Relaxed point defects in WCa3O6 (R3)

Each is one defect in a periodic cell, named by the atoms that it adds and removes. Nearby atoms may have rearranged, and its site needn't be the most stable one. Unless it was free, the lattice is the bulk crystal's, which may come from another functional.

One O vacancy (Ca24O47W8), relaxed in r2SCAN:
79
Lattice="5.6561 9.7966 0 0 -19.5932 0 0 6.5311 -9.6122" pbc="T T T"
O 1.78 -9.38 -8.679
O 2.267 -6.599 -8.677
O 4.596 -4.489 -8.672
O 1.598 -3.503 -8.697
O 5.083 -1.72 -8.683
O 1.77 0.394 -8.711
O 4.406 1.383 -8.693
O 2.266 3.174 -8.681
O 4.624 5.271 -8.701
O 1.596 6.258 -8.684
O 5.068 8.068 -8.69
O 4.427 11.196 -8.686
Ca 0.046 -6.568 -7.955
Ca 2.822 -1.602 -7.984
Ca 0.003 3.308 -7.981
Ca 2.8 8.189 -7.987
Ca 2.791 -4.871 -7.123
Ca 5.643 0.042 -7.122
Ca 2.842 4.93 -7.143
Ca 5.642 9.83 -7.143
O 1.293 -11.259 -6.105
O 0.605 -7.878 -6.137
O 4.151 -6.351 -6.11
O 0.772 -5.222 -6.111
O 3.451 -2.992 -6.099
O 1.312 -1.449 -6.11
O 3.692 -0.37 -6.098
O 0.645 1.911 -6.118
O 0.915 4.517 -6.099
O 3.421 6.812 -6.13
O 3.695 9.414 -6.115
Ca 0 -13.054 -5.573
Ca 2.791 -8.143 -5.622
Ca 5.605 6.617 -5.593
Ca 2.825 1.637 -5.54
W 2.8 -11.399 -4.862
W 2.817 -1.617 -4.854
W 5.649 13.069 -4.861
W 5.652 3.376 -4.792
O 1.71 -6.848 -3.999
O 4.901 4.88 -3.995
O 1.768 -12.661 -3.893
O 2.234 -9.888 -3.888
O 4.633 -7.785 -3.897
O 5.099 -4.988 -3.888
O 1.767 -2.873 -3.898
O 4.423 -1.873 -3.885
O 2.255 -0.082 -3.88
O 4.561 2.122 -3.91
O 1.6 2.997 -3.884
O 4.418 7.929 -3.9
Ca 2.834 -4.898 -3.195
Ca 5.636 0.058 -3.195
Ca 2.735 4.924 -3.17
Ca 5.652 9.811 -3.168
Ca 2.815 -8.146 -2.365
Ca 5.622 6.545 -2.356
Ca 5.632 -3.226 -2.332
Ca 2.812 1.664 -2.326
O 1.283 -14.513 -1.269
O 0.631 -11.137 -1.316
O 4.138 -9.627 -1.293
O 0.856 -8.527 -1.31
O 3.458 -6.26 -1.309
O 1.29 -4.751 -1.322
O 3.672 -3.64 -1.319
O 0.604 -1.378 -1.288
O 4.129 0.161 -1.302
O 0.879 1.252 -1.281
O 3.44 3.549 -1.285
O 3.68 6.164 -1.303
Ca 2.807 -1.613 -0.758
Ca 2.818 -11.399 -0.747
Ca 5.646 -6.513 -0.739
Ca 5.636 3.28 -0.728
W 2.811 -4.882 -0.07
W 5.644 0.014 -0.058
W 2.821 -14.663 -0.046
W 5.639 -9.779 -0.041
